Relaxed point defects in In2AlGaO6 (P-6m2)

Each is one defect in a periodic cell, named by the atoms that it adds and removes. Nearby atoms may have rearranged, and its site needn't be the most stable one. Unless it was free, the lattice is the bulk crystal's, which may come from another functional.

One interstitial Ga atom (Al9Ga10In18O54, charge +3), loosely relaxed in r2SCAN:
91
Lattice="9.8616 0 0 4.9308 8.5404 0 0 0 11.9581" pbc="T T T"
O 4.964 2.867 0.043
O 8.215 2.88 0.005
O 11.466 2.865 0.043
O 6.603 5.677 0.007
O 9.827 5.676 0.008
Al 13.145 7.593 0.042
O 8.214 8.495 0.036
O 6.649 1.837 1.847
O 9.783 1.838 1.847
O 3.287 1.89 1.783
O 4.913 4.844 1.844
O 11.519 4.843 1.843
O 6.485 7.557 1.847
O 9.946 7.558 1.846
O 8.216 4.742 1.912
O 13.146 7.589 1.889
In 5.011 2.895 2.596
In 11.424 2.895 2.596
In 8.216 8.446 2.612
In 8.217 2.851 2.984
In 6.576 5.693 2.977
In 9.858 5.693 2.976
In 13.147 5.704 2.986
In 11.511 8.536 2.98
In 14.782 8.536 2.98
O 1.786 1.036 3.908
O 4.79 1.035 3.913
O 3.287 3.634 3.885
O 8.217 0.948 4.041
O 6.498 3.756 3.999
O 9.937 3.757 3.998
O 4.931 6.646 4.041
O 11.504 6.647 4.04
O 8.219 6.724 4
Ga 3.287 1.912 4.612
O 0.02 0.014 5.923
O 6.559 0.013 5.927
Ga 6.553 3.786 5.93
Ga 9.885 3.787 5.93
O 3.288 5.674 5.912
Ga 8.219 6.67 5.932
O 3.288 0.187 5.954
Ga 8.219 0.967 5.994
O 1.813 2.76 5.953
O 4.764 2.76 5.953
O 8.22 2.864 5.961
O 6.587 5.69 5.969
O 9.853 5.691 5.969
Ga 4.945 6.638 5.994
Ga 11.494 6.638 5.995
Ga 1.555 0.899 6.306
Ga 5.023 0.899 6.303
Ga 3.288 3.909 6.322
O 8.218 0.924 7.935
O 6.492 3.748 7.872
O 9.943 3.748 7.873
O 4.901 6.656 7.936
O 8.218 6.738 7.875
O 11.534 6.655 7.937
O 1.638 0.949 8.124
O 4.935 0.949 8.123
O 3.286 3.808 8.135
In 8.217 2.857 8.929
In 6.581 5.69 8.924
In 9.853 5.689 8.924
In 13.147 5.724 9.141
In 11.527 8.527 9.121
In 14.767 8.528 9.123
In 4.96 2.864 9.168
In 11.474 2.863 9.169
In 8.217 8.507 9.167
O 8.215 4.745 10.005
O 3.285 1.898 10.146
O 6.623 1.918 10.099
O 9.809 1.918 10.1
O 4.977 4.777 10.1
O 11.454 4.776 10.101
O 6.563 7.537 10.097
O 9.868 7.537 10.097
O 13.146 7.598 10.127
Al 3.285 1.894 11.939
Al 6.628 1.889 11.943
Al 9.803 1.889 11.944
Al 8.216 4.744 11.937
Al 4.951 4.798 11.943
Al 11.48 4.797 11.943
O 13.146 5.701 11.909
Al 6.539 7.548 11.943
Al 9.891 7.548 11.943
O 11.507 8.536 11.919
O 14.783 8.535 11.919

One interstitial Ga atom (Al9Ga10In18O54, charge +1), loosely relaxed in r2SCAN:
91
Lattice="9.8616 0 0 4.9308 8.5404 0 0 0 11.9581" pbc="T T T"
Ga 0.011 0.002 1.732
O 9.868 1.974 1.697
O 6.649 7.561 1.696
O 13.095 7.562 1.699
O 3.298 1.904 1.83
O 6.58 1.905 1.831
O 4.938 4.748 1.832
O 8.25 4.762 1.853
O 11.487 4.766 1.852
O 9.868 7.566 1.852
In 3.299 0.012 2.894
In 6.58 0.011 2.892
In 1.659 2.851 2.889
In 8.219 2.85 2.897
In 3.299 5.696 2.894
In 6.579 5.694 2.895
In 4.941 2.853 2.987
In 9.87 5.7 3.013
In 0.007 0.005 4.022
O 4.94 0.923 3.995
O 9.873 3.729 3.998
O 3.267 3.818 3.994
O 6.613 3.82 3.996
O 8.165 6.685 3.999
O 11.575 6.685 3.999
O 1.871 1.083 4.166
O 8.007 1.078 4.164
O 4.939 6.396 4.165
O 9.87 5.7 5.836
O 4.939 2.853 5.879
Ga 4.937 0.961 5.957
Ga 3.3 3.798 5.956
Ga 6.577 3.799 5.959
Ga 9.869 3.815 5.984
Ga 8.238 6.642 5.984
Ga 11.502 6.642 5.983
O 0.009 0.008 6.052
Ga 1.77 1.023 6.111
Ga 8.109 1.022 6.109
O 8.228 2.897 6.074
O 11.512 2.899 6.086
O 6.622 5.679 6.079
O 13.118 5.678 6.078
Ga 4.938 6.515 6.109
O 8.264 8.522 6.08
O 11.474 8.524 6.08
O 4.937 1.013 7.936
O 3.347 3.774 7.935
O 6.535 3.772 7.936
O 9.867 3.849 7.943
O 8.267 6.625 7.943
O 11.472 6.624 7.943
O 1.635 0.944 7.988
O 8.243 0.947 7.987
O 4.938 6.668 7.987
In 3.325 0.005 8.964
In 6.55 0.005 8.959
In 1.666 2.878 8.957
In 8.211 2.879 8.967
In 3.279 5.673 8.963
In 6.598 5.674 8.962
In 0.009 0.006 9.071
In 4.939 2.853 9.082
In 9.869 5.699 9.074
O 9.871 1.945 10.031
O 6.619 7.575 10.03
O 13.118 7.576 10.03
O 3.267 1.889 10.069
O 6.607 1.886 10.069
O 8.213 4.744 10.074
O 11.523 4.742 10.071
O 4.938 4.781 10.069
O 9.87 7.61 10.072
O 0.005 0.002 11.843
Al 9.869 2.083 11.815
Al 6.74 7.504 11.814
Al 12.998 7.506 11.815
O 3.335 0.01 11.912
O 6.54 0.009 11.915
Al 3.306 1.91 11.918
Al 6.57 1.909 11.919
O 1.675 2.884 11.916
O 4.938 2.852 11.899
O 8.201 2.881 11.912
Al 4.937 4.737 11.919
Al 11.509 4.75 11.938
Al 8.227 4.75 11.94
O 3.277 5.661 11.913
O 6.596 5.661 11.914
O 9.868 5.697 11.898
Al 9.868 7.593 11.939

One interstitial Ga atom (Al9Ga10In18O54, charge +2, atomic moments summing to 0.7 μB), loosely relaxed in r2SCAN:
91
Lattice="9.8616 0 0 4.9308 8.5404 0 0 0 11.9581" pbc="T T T"
O 4.964 2.867 0.042
O 8.216 2.881 0.005
O 11.467 2.866 0.043
O 6.605 5.677 0.009
O 9.827 5.677 0.009
Al 13.146 7.594 0.042
O 8.215 8.497 0.035
O 6.649 1.836 1.841
O 9.784 1.836 1.842
O 3.287 1.891 1.786
O 4.91 4.846 1.838
O 11.523 4.845 1.838
O 6.484 7.561 1.842
O 9.948 7.561 1.841
O 8.216 4.742 1.903
O 13.147 7.59 1.888
In 5.016 2.899 2.599
In 11.419 2.898 2.599
In 8.216 8.441 2.616
In 8.217 2.849 2.974
In 6.573 5.695 2.965
In 9.86 5.695 2.964
In 13.148 5.705 2.993
In 11.512 8.537 2.984
In 14.783 8.536 2.986
O 1.782 1.035 3.905
O 4.792 1.034 3.907
O 3.287 3.637 3.881
O 8.216 0.956 4.036
O 6.503 3.76 3.989
O 9.932 3.76 3.988
O 4.939 6.642 4.036
O 11.495 6.643 4.035
O 8.218 6.718 3.991
Ga 3.287 1.913 4.638
O 0.008 0.007 5.913
O 6.567 0.006 5.916
Ga 6.546 3.784 5.932
Ga 9.889 3.783 5.931
O 3.287 5.681 5.898
Ga 8.218 6.675 5.933
O 3.287 0.165 5.952
Ga 8.218 0.969 5.993
O 1.793 2.769 5.953
O 4.78 2.77 5.952
O 8.218 2.868 5.967
O 6.588 5.688 5.978
O 9.849 5.688 5.977
Ga 4.944 6.636 5.993
Ga 11.493 6.637 5.993
Ga 1.548 0.895 6.295
Ga 5.026 0.895 6.293
Ga 3.286 3.913 6.315
O 8.218 0.922 7.939
O 6.495 3.749 7.888
O 9.941 3.749 7.887
O 4.898 6.655 7.941
O 8.219 6.734 7.889
O 11.537 6.655 7.941
O 1.639 0.948 8.125
O 4.935 0.948 8.124
O 3.287 3.808 8.138
In 8.218 2.858 8.933
In 6.582 5.69 8.927
In 9.853 5.689 8.927
In 13.147 5.726 9.146
In 11.53 8.525 9.122
In 14.765 8.526 9.125
In 4.961 2.863 9.169
In 11.473 2.864 9.169
In 8.217 8.506 9.168
O 8.217 4.746 10.015
O 3.286 1.897 10.148
O 6.623 1.916 10.102
O 9.811 1.917 10.103
O 4.978 4.777 10.103
O 11.455 4.777 10.104
O 6.563 7.537 10.1
O 9.87 7.537 10.1
O 13.147 7.6 10.13
Al 3.286 1.894 11.941
Al 6.63 1.888 11.944
Al 9.802 1.888 11.944
Al 8.217 4.744 11.937
Al 4.952 4.8 11.943
Al 11.481 4.799 11.944
O 13.147 5.701 11.907
Al 6.538 7.547 11.944
Al 9.894 7.547 11.943
O 11.507 8.536 11.919
O 14.785 8.536 11.919

One interstitial Al atom (Al10Ga9In18O54, charge +3), loosely relaxed in r2SCAN:
91
Lattice="9.8616 0 0 4.9308 8.5404 0 0 0 11.9581" pbc="T T T"
O 4.97 2.87 0.014
O 8.217 2.882 0.006
O 11.461 2.869 0.01
O 6.603 5.675 0.003
O 9.828 5.674 0.006
Al 13.147 7.59 0.047
O 8.214 8.491 0.014
O 3.285 1.898 1.744
O 6.638 1.832 1.838
O 9.798 1.835 1.838
O 4.908 4.831 1.839
O 11.526 4.829 1.837
O 6.488 7.564 1.839
O 9.947 7.567 1.837
O 8.215 4.744 1.896
O 13.145 7.591 1.894
In 4.996 2.884 2.601
In 11.44 2.884 2.608
In 8.218 8.465 2.603
In 8.218 2.849 2.943
In 6.577 5.692 2.949
In 9.859 5.692 2.943
In 0.005 0.002 2.99
In 6.568 0.002 2.996
In 3.287 5.687 2.992
O 1.85 1.067 3.898
O 4.729 1.068 3.895
O 3.29 3.559 3.898
O 8.22 0.958 4.027
O 6.506 3.754 3.983
O 9.931 3.758 3.983
O 4.937 6.64 4.028
O 11.498 6.637 4.027
O 8.221 6.725 3.983
Al 3.29 1.896 4.634
O 0.03 0.018 5.889
O 6.549 0.018 5.883
O 3.291 0.247 5.91
O 1.851 2.731 5.909
O 4.728 2.73 5.91
Ga 6.55 3.783 5.898
Ga 9.891 3.783 5.898
O 3.289 5.665 5.888
Ga 8.221 6.677 5.898
Ga 8.22 0.967 5.977
O 8.221 2.864 5.971
O 6.59 5.69 5.965
O 9.852 5.69 5.971
Ga 4.947 6.636 5.977
Ga 11.494 6.637 5.978
Ga 1.554 0.9 6.314
Ga 5.026 0.9 6.316
Ga 3.29 3.902 6.313
O 6.474 3.741 7.844
O 9.963 3.739 7.845
O 8.217 6.762 7.843
O 8.216 0.909 7.916
O 4.897 6.663 7.916
O 11.54 6.666 7.917
O 1.635 0.947 8.126
O 4.942 0.945 8.128
O 3.287 3.807 8.126
In 8.218 2.855 8.884
In 6.58 5.691 8.889
In 9.854 5.691 8.884
In 13.148 5.724 9.127
In 11.53 8.526 9.134
In 14.766 8.526 9.126
In 4.963 2.868 9.17
In 11.472 2.867 9.173
In 8.217 8.504 9.171
O 8.217 4.745 9.975
O 3.287 1.898 10.132
O 6.636 1.925 10.087
O 9.797 1.921 10.086
O 4.981 4.786 10.087
O 11.45 4.788 10.087
O 6.562 7.526 10.087
O 9.868 7.524 10.087
O 13.149 7.591 10.123
Al 3.285 1.898 11.92
Al 6.628 1.891 11.934
Al 9.806 1.89 11.934
Al 8.216 4.744 11.915
Al 4.951 4.795 11.934
Al 11.482 4.794 11.934
O 13.146 5.697 11.903
Al 6.539 7.547 11.934
Al 9.892 7.546 11.934
O 11.507 8.536 11.899
O 14.784 8.536 11.904

One interstitial Al atom (Al10Ga9In18O54, charge +2, atomic moments summing to 0.7 μB), loosely relaxed in r2SCAN:
91
Lattice="9.8616 0 0 4.9308 8.5404 0 0 0 11.9581" pbc="T T T"
O 4.971 2.871 0.012
O 8.217 2.88 0.006
O 11.461 2.87 0.008
O 6.602 5.676 0.003
O 9.83 5.675 0.006
O 8.215 8.491 0.011
Al 13.147 7.591 0.05
O 3.285 1.898 1.734
O 6.637 1.832 1.832
O 9.799 1.834 1.833
O 4.907 4.832 1.832
O 11.529 4.83 1.832
O 6.487 7.567 1.833
O 9.948 7.569 1.831
O 8.216 4.745 1.884
O 13.146 7.591 1.893
In 4.994 2.883 2.6
In 11.442 2.884 2.606
In 8.218 8.468 2.602
In 8.218 2.852 2.94
In 6.578 5.692 2.945
In 9.857 5.692 2.94
In 0.007 0.004 2.995
In 6.566 0.004 3
In 3.287 5.685 2.996
O 1.852 1.07 3.888
O 4.724 1.071 3.884
O 3.289 3.556 3.887
O 8.22 0.964 4.02
O 6.506 3.756 3.971
O 9.93 3.759 3.972
O 4.941 6.638 4.02
O 11.494 6.635 4.019
O 8.221 6.725 3.971
Al 3.29 1.897 4.644
O 0.021 0.012 5.886
O 6.555 0.013 5.879
O 3.29 0.247 5.909
O 1.852 2.729 5.909
O 4.725 2.728 5.91
Ga 6.542 3.778 5.897
Ga 9.898 3.778 5.898
O 3.288 5.671 5.883
Ga 8.22 6.686 5.898
Ga 8.219 0.969 5.978
O 8.22 2.866 5.971
O 6.591 5.688 5.965
O 9.849 5.688 5.971
Ga 4.948 6.634 5.978
Ga 11.491 6.635 5.979
Ga 1.548 0.896 6.318
Ga 5.03 0.895 6.32
Ga 3.289 3.907 6.318
O 8.216 0.909 7.924
O 6.477 3.741 7.855
O 9.962 3.739 7.855
O 4.898 6.662 7.924
O 11.54 6.665 7.925
O 8.217 6.759 7.854
O 1.636 0.946 8.133
O 4.942 0.944 8.135
O 3.288 3.807 8.133
In 8.218 2.856 8.887
In 6.582 5.69 8.891
In 9.854 5.69 8.885
In 13.148 5.725 9.128
In 11.532 8.525 9.134
In 14.764 8.525 9.126
In 4.965 2.868 9.17
In 11.471 2.867 9.173
In 8.217 8.501 9.171
O 8.218 4.745 9.987
O 3.287 1.898 10.133
O 6.636 1.923 10.093
O 9.797 1.919 10.092
O 4.98 4.787 10.093
O 11.453 4.789 10.092
O 6.561 7.527 10.092
O 9.87 7.524 10.092
O 13.149 7.591 10.131
Al 3.286 1.898 11.917
Al 6.628 1.891 11.934
Al 9.806 1.89 11.934
Al 8.217 4.744 11.914
Al 4.951 4.796 11.934
Al 11.483 4.795 11.933
O 13.147 5.699 11.904
Al 6.539 7.548 11.934
Al 9.893 7.547 11.934
O 11.509 8.536 11.9
O 14.784 8.535 11.905

One interstitial In atom (Al9Ga9In19O54, charge +3), loosely relaxed in r2SCAN:
91
Lattice="9.8616 0 0 4.9308 8.5404 0 0 0 11.9581" pbc="T T T"
Al 13.147 7.591 0.002
O 4.949 2.858 0.068
O 11.483 2.857 0.071
O 8.216 8.515 0.071
O 6.676 1.844 1.813
O 9.757 1.842 1.814
O 4.936 4.863 1.812
O 11.498 4.863 1.813
O 6.474 7.529 1.814
O 9.96 7.527 1.813
O 13.148 7.592 1.845
O 3.289 1.896 1.86
O 8.217 4.744 1.903
In 5.059 2.922 2.543
In 11.378 2.921 2.542
In 8.218 8.393 2.542
In 13.149 5.727 2.926
In 11.534 8.524 2.927
In 14.763 8.524 2.93
In 8.218 2.846 2.997
In 6.574 5.695 2.998
In 9.863 5.694 3
O 1.632 0.946 3.897
O 4.945 0.941 3.902
O 3.289 3.81 3.892
O 8.218 0.937 4.023
O 6.492 3.749 3.984
O 9.945 3.748 3.983
O 4.919 6.65 4.023
O 8.218 6.74 3.983
O 11.52 6.652 4.022
In 3.289 1.901 4.545
O 8.22 2.864 5.917
Ga 6.556 3.786 5.935
Ga 9.882 3.786 5.935
O 6.589 5.688 5.918
O 9.851 5.689 5.914
Ga 8.219 6.667 5.936
O 3.289 0.139 5.981
Ga 8.22 0.967 5.975
O 1.765 2.782 5.982
O 4.813 2.782 5.982
O 13.151 5.713 5.968
Ga 4.946 6.636 5.975
Ga 11.494 6.636 5.976
O 11.525 8.532 5.97
O 14.779 8.534 5.964
Ga 1.525 0.883 6.272
Ga 5.053 0.881 6.269
Ga 3.289 3.936 6.278
O 8.22 0.948 7.934
O 6.514 3.762 7.876
O 9.92 3.764 7.876
O 4.928 6.646 7.934
O 11.507 6.643 7.935
O 8.219 6.71 7.876
O 1.639 0.948 8.095
O 4.936 0.947 8.093
O 3.287 3.803 8.099
In 8.217 2.859 8.953
In 6.584 5.688 8.952
In 9.851 5.688 8.955
In 4.953 2.86 9.126
In 11.481 2.86 9.125
In 13.147 5.721 9.095
In 8.218 8.514 9.123
In 11.527 8.527 9.09
In 14.769 8.528 9.094
O 8.216 4.744 10.008
O 3.285 1.896 10.143
O 6.601 1.916 10.087
O 9.833 1.918 10.088
O 4.96 4.759 10.088
O 11.473 4.758 10.089
O 6.577 7.559 10.087
O 9.857 7.559 10.087
O 13.146 7.592 10.098
Al 3.287 1.897 11.947
Al 6.633 1.886 11.92
Al 9.801 1.885 11.921
O 8.216 2.882 11.92
Al 8.217 4.744 11.934
Al 4.95 4.802 11.92
Al 11.483 4.801 11.921
O 6.604 5.675 11.919
O 9.828 5.675 11.918
O 13.146 5.702 11.901
Al 6.534 7.545 11.92
Al 9.9 7.545 11.921
O 11.511 8.534 11.902
O 14.781 8.534 11.899

One interstitial In atom (Al9Ga9In19O54, charge +1), loosely relaxed in r2SCAN:
91
Lattice="9.8616 0 0 4.9308 8.5404 0 0 0 11.9581" pbc="T T T"
Al 13.147 7.591 0.019
O 4.964 2.844 0.054
O 11.471 2.844 0.068
O 3.292 1.828 1.785
O 9.737 1.846 1.814
O 6.695 1.856 1.814
O 4.916 4.871 1.787
O 11.512 4.876 1.79
O 6.51 7.542 1.808
O 9.919 7.528 1.809
O 8.225 4.699 1.888
O 13.153 7.564 1.856
In 5.034 2.906 2.52
In 11.403 2.902 2.508
In 8.218 8.4 2.651
In 6.574 5.676 2.93
In 11.513 8.525 2.904
In 14.78 8.524 2.926
In 9.863 5.676 2.956
In 13.148 5.72 2.987
In 8.219 2.834 3.054
O 3.288 3.737 3.695
O 1.664 0.972 3.862
O 4.911 0.966 3.864
O 8.209 0.9 4.021
O 6.474 3.761 3.97
O 9.971 3.75 3.97
O 4.962 6.645 4.013
O 8.213 6.667 3.982
O 11.482 6.659 4.015
In 3.285 1.965 4.643
O 8.218 2.859 5.862
Ga 6.55 3.772 5.938
Ga 9.887 3.771 5.938
O 3.287 5.672 5.851
Ga 8.218 6.645 5.941
O 3.285 0.068 5.974
Ga 8.218 0.957 5.975
O 1.742 2.811 6.046
O 4.831 2.81 6.034
O 6.588 5.668 6.006
O 9.849 5.668 5.975
Ga 4.943 6.614 5.971
Ga 11.494 6.614 5.973
O 11.525 8.51 6.01
O 14.771 8.509 5.98
Ga 1.533 0.858 6.286
Ga 5.036 0.861 6.287
Ga 3.289 3.946 6.411
O 8.227 0.958 7.937
O 6.543 3.723 7.911
O 9.89 3.733 7.909
O 4.874 6.605 7.944
O 11.557 6.593 7.943
O 8.227 6.704 7.91
O 1.658 0.921 8.121
O 4.913 0.93 8.122
O 3.294 3.817 8.207
In 6.585 5.67 8.899
In 9.852 5.668 8.923
In 8.219 2.846 9.017
In 11.535 8.504 9.036
In 11.465 2.838 9.133
In 14.765 8.504 9.063
In 4.973 2.839 9.153
In 13.15 5.717 9.225
In 8.219 8.483 9.188
O 8.213 4.754 10.027
O 3.282 1.897 10.144
O 6.601 1.862 10.103
O 9.841 1.873 10.104
O 5.009 4.746 10.106
O 11.434 4.735 10.106
O 6.539 7.517 10.087
O 9.905 7.526 10.087
O 13.141 7.634 10.122
O 13.148 5.698 11.837
Al 3.288 1.862 11.931
Al 6.641 1.866 11.932
Al 9.795 1.866 11.933
O 8.217 2.868 11.885
Al 8.219 4.731 11.932
Al 4.969 4.794 11.924
Al 11.467 4.794 11.925
O 9.818 5.667 11.939
Al 6.544 7.531 11.924
Al 9.892 7.531 11.924
O 4.926 8.516 11.932
O 8.219 8.481 11.93
O 6.619 5.668 11.957
O 11.507 8.518 11.952

One interstitial In atom (Al9Ga9In19O54, charge +2, atomic moments summing to 0.8 μB), loosely relaxed in r2SCAN:
91
Lattice="9.8616 0 0 4.9308 8.5404 0 0 0 11.9581" pbc="T T T"
O 6.619 5.667 0
Al 13.147 7.591 0.017
O 4.961 2.843 0.061
O 11.473 2.842 0.074
O 3.292 1.819 1.803
O 9.741 1.846 1.823
O 6.692 1.855 1.821
O 4.916 4.873 1.791
O 11.513 4.879 1.794
O 6.511 7.543 1.815
O 9.918 7.532 1.816
O 8.223 4.698 1.9
O 13.153 7.562 1.856
In 5.036 2.91 2.511
In 11.401 2.909 2.503
In 8.217 8.39 2.654
In 6.571 5.676 2.93
In 11.516 8.524 2.901
In 14.779 8.523 2.922
In 9.865 5.676 2.954
In 13.148 5.722 2.985
In 8.219 2.831 3.059
O 3.286 3.739 3.698
O 1.659 0.967 3.892
O 4.918 0.962 3.897
O 8.211 0.896 4.026
O 9.976 3.749 3.98
O 6.466 3.758 3.98
O 4.96 6.648 4.02
O 8.213 6.669 3.993
O 11.484 6.66 4.02
In 3.286 1.967 4.617
O 3.288 5.657 5.844
O 8.219 2.859 5.855
Ga 6.55 3.774 5.936
Ga 9.889 3.774 5.937
Ga 8.219 6.65 5.94
O 3.287 0.096 5.962
Ga 8.219 0.957 5.974
O 1.77 2.804 6.033
O 4.806 2.805 6.023
O 6.588 5.672 6.006
O 9.852 5.672 5.976
Ga 4.941 6.615 5.972
Ga 11.497 6.615 5.973
O 4.917 8.515 5.982
O 11.524 8.513 6.01
Ga 1.536 0.862 6.284
Ga 5.039 0.864 6.279
Ga 3.29 3.946 6.426
O 8.227 0.959 7.928
O 6.534 3.716 7.895
O 9.9 3.726 7.893
O 4.868 6.603 7.936
O 11.562 6.591 7.936
O 8.227 6.715 7.895
O 1.66 0.925 8.111
O 4.911 0.933 8.109
O 3.292 3.815 8.211
In 6.584 5.67 8.894
In 9.852 5.668 8.918
In 8.219 2.843 9.014
In 11.533 8.505 9.035
In 11.465 2.836 9.146
In 14.765 8.505 9.062
In 4.972 2.834 9.161
In 13.149 5.715 9.238
In 8.22 8.485 9.194
O 8.212 4.752 10.014
O 3.282 1.894 10.147
O 6.602 1.863 10.1
O 9.839 1.873 10.101
O 5.014 4.743 10.101
O 11.427 4.734 10.103
O 6.538 7.516 10.08
O 9.905 7.524 10.08
O 13.141 7.637 10.116
O 13.147 5.696 11.831
Al 3.287 1.859 11.939
Al 6.64 1.864 11.933
Al 9.795 1.865 11.934
O 8.217 2.867 11.889
Al 8.218 4.73 11.931
Al 4.97 4.793 11.923
Al 11.464 4.793 11.925
O 9.815 5.667 11.943
Al 6.545 7.531 11.922
Al 9.89 7.531 11.923
O 4.927 8.517 11.935
O 8.217 8.479 11.93
O 11.505 8.517 11.953

O in place of one Ga atom (Al9Ga8In18O55, charge +1, atomic moments summing to 1.7 μB), loosely relaxed in r2SCAN:
90
Lattice="9.8616 0 0 4.9308 8.5404 0 0 0 11.9581" pbc="T T T"
Al 3.267 1.882 0.009
O 4.902 2.831 0.034
Al 4.914 4.749 0
O 9.858 5.69 0.007
Al 6.58 7.594 0.02
Al 9.861 7.58 0.017
O 11.494 8.532 0.046
O 14.773 8.523 0.042
O 11.502 2.846 0.068
O 6.565 5.709 0.087
O 6.614 1.925 1.848
O 11.531 4.797 1.844
O 13.092 7.495 1.836
O 3.233 1.785 1.926
O 9.839 1.887 1.865
O 8.234 4.675 1.851
O 4.865 4.756 1.868
O 9.806 7.59 1.875
O 6.626 7.657 1.904
In 14.703 8.478 2.741
In 11.492 2.891 2.792
In 6.573 5.675 2.843
In 4.922 2.84 2.889
In 9.859 5.675 2.913
In 11.487 8.534 2.859
In 8.212 2.842 3.039
In 13.128 5.672 3.076
In 8.266 8.487 3.172
O 8.226 0.89 3.995
O 5.023 1.005 3.981
O 3.239 3.712 4.006
O 6.529 3.821 3.996
O 9.933 3.759 4.005
O 8.189 6.511 3.986
O 4.969 6.674 4.005
O 11.466 6.67 4.013
O 1.385 0.869 4.115
O 1.228 0.797 5.519
O 8.389 8.447 5.686
O 0.073 0.07 5.93
Ga 8.166 1.013 5.946
O 8.217 2.876 5.871
O 3.307 5.694 5.868
Ga 4.971 6.574 5.947
O 6.589 0.009 6.036
Ga 4.928 0.952 5.987
O 4.935 2.848 5.993
Ga 3.294 3.785 5.98
Ga 6.567 3.794 5.969
Ga 9.873 3.805 5.989
O 6.604 5.68 6.043
O 9.866 5.685 5.993
Ga 8.244 6.643 5.991
Ga 11.502 6.639 5.978
O 11.512 3.008 6.279
O 8.267 0.973 7.899
O 6.597 3.764 7.945
O 11.536 6.61 7.94
O 4.895 6.699 7.891
O 4.889 0.943 7.957
O 9.753 3.814 7.979
O 3.372 3.878 7.97
O 8.229 6.705 7.963
O 1.696 0.893 8.073
In 11.508 2.898 8.847
In 6.576 5.701 8.92
In 11.507 8.539 8.91
In 4.938 2.849 9.014
In 9.853 5.7 9.016
In 14.769 8.538 9.044
In 8.21 2.854 9.12
In 13.151 5.703 9.106
In 8.26 8.529 9.171
O 3.256 1.949 10.089
O 6.554 1.858 10.088
O 9.914 1.886 10.08
O 11.474 4.707 10.077
O 4.989 4.76 10.096
O 8.176 4.795 10.107
O 6.532 7.561 10.103
O 9.925 7.577 10.105
O 13.125 7.632 10.084
Al 9.865 1.897 11.942
O 8.229 2.831 11.881
Al 11.496 4.747 11.935
O 13.137 5.686 11.867
Al 13.115 7.571 11.937
O 8.216 8.533 11.881
Al 6.573 1.882 11.954
Al 8.222 4.742 11.957

O in place of one Ga atom (Al9Ga8In18O55, charge -1), loosely relaxed in r2SCAN:
90
Lattice="9.8616 0 0 4.9308 8.5404 0 0 0 11.9581" pbc="T T T"
Al 9.862 1.916 0.03
O 8.215 2.846 0.011
Al 11.501 4.729 0.009
O 9.865 5.698 0.046
Al 6.588 7.581 0.025
Al 9.845 7.6 0.004
Al 3.253 1.88 0.058
O 4.904 2.833 0.127
O 14.769 8.53 0.1
O 6.617 1.864 1.831
O 8.18 4.73 1.822
O 4.916 4.802 1.834
O 13.053 7.538 1.83
O 9.917 1.932 1.903
O 11.524 4.698 1.883
O 6.628 7.604 1.886
O 9.84 7.634 1.877
O 3.145 1.821 1.983
In 14.723 8.494 2.71
In 4.927 2.85 2.787
In 9.847 5.689 2.827
In 8.206 2.85 2.921
In 6.563 5.684 2.932
In 6.565 0 2.97
In 13.132 5.682 2.968
In 11.491 2.885 3.233
In 8.255 8.512 3.192
O 8.247 0.942 3.973
O 5.02 1.068 3.963
O 3.425 3.812 3.975
O 6.544 3.781 3.976
O 9.748 3.865 3.973
O 8.212 6.529 3.971
O 11.47 6.628 4.006
O 4.921 6.67 3.978
O 1.388 0.774 4.116
O 1.268 0.452 5.548
O 11.513 3.069 5.681
O 8.493 8.43 5.695
O 6.62 0.011 5.949
Ga 8.189 1.028 5.942
Ga 6.572 3.808 5.944
Ga 4.944 6.578 5.946
O 14.741 8.516 5.919
Ga 4.964 0.965 5.985
O 8.22 2.888 5.961
Ga 3.282 3.785 5.986
Ga 9.892 3.814 5.987
O 3.293 5.702 5.954
O 6.591 5.694 5.954
Ga 11.496 6.643 5.966
Ga 8.239 6.666 5.983
O 4.948 2.861 6.051
O 9.861 5.698 6.051
O 8.224 0.956 7.919
O 6.598 3.818 7.948
O 4.928 6.644 7.92
O 11.527 6.665 7.946
O 4.951 0.932 7.959
O 3.265 3.81 7.956
O 9.875 3.766 7.961
O 8.188 6.668 7.959
O 1.671 0.966 8.097
In 0.034 0.023 8.978
In 6.578 0.008 9.039
In 4.927 2.848 8.955
In 8.225 2.848 9.028
In 6.572 5.702 9.039
In 9.858 5.696 8.953
In 13.146 5.694 9.026
In 3.27 0.024 9.054
In 1.65 2.818 9.072
O 6.558 1.926 10.101
O 9.808 1.884 10.146
O 4.93 4.719 10.097
O 8.235 4.755 10.096
O 11.478 4.753 10.093
O 6.537 7.559 10.144
O 9.851 7.57 10.091
O 13.18 7.609 10.08
O 3.36 1.939 10.152
O 3.281 0.002 11.94
Al 6.576 1.891 11.95
O 1.64 2.843 11.934
Al 8.21 4.741 11.946
Al 4.918 4.751 11.949
O 13.131 5.688 11.921
Al 13.119 7.577 11.928
O 11.491 8.533 11.914
O 6.565 5.683 11.953
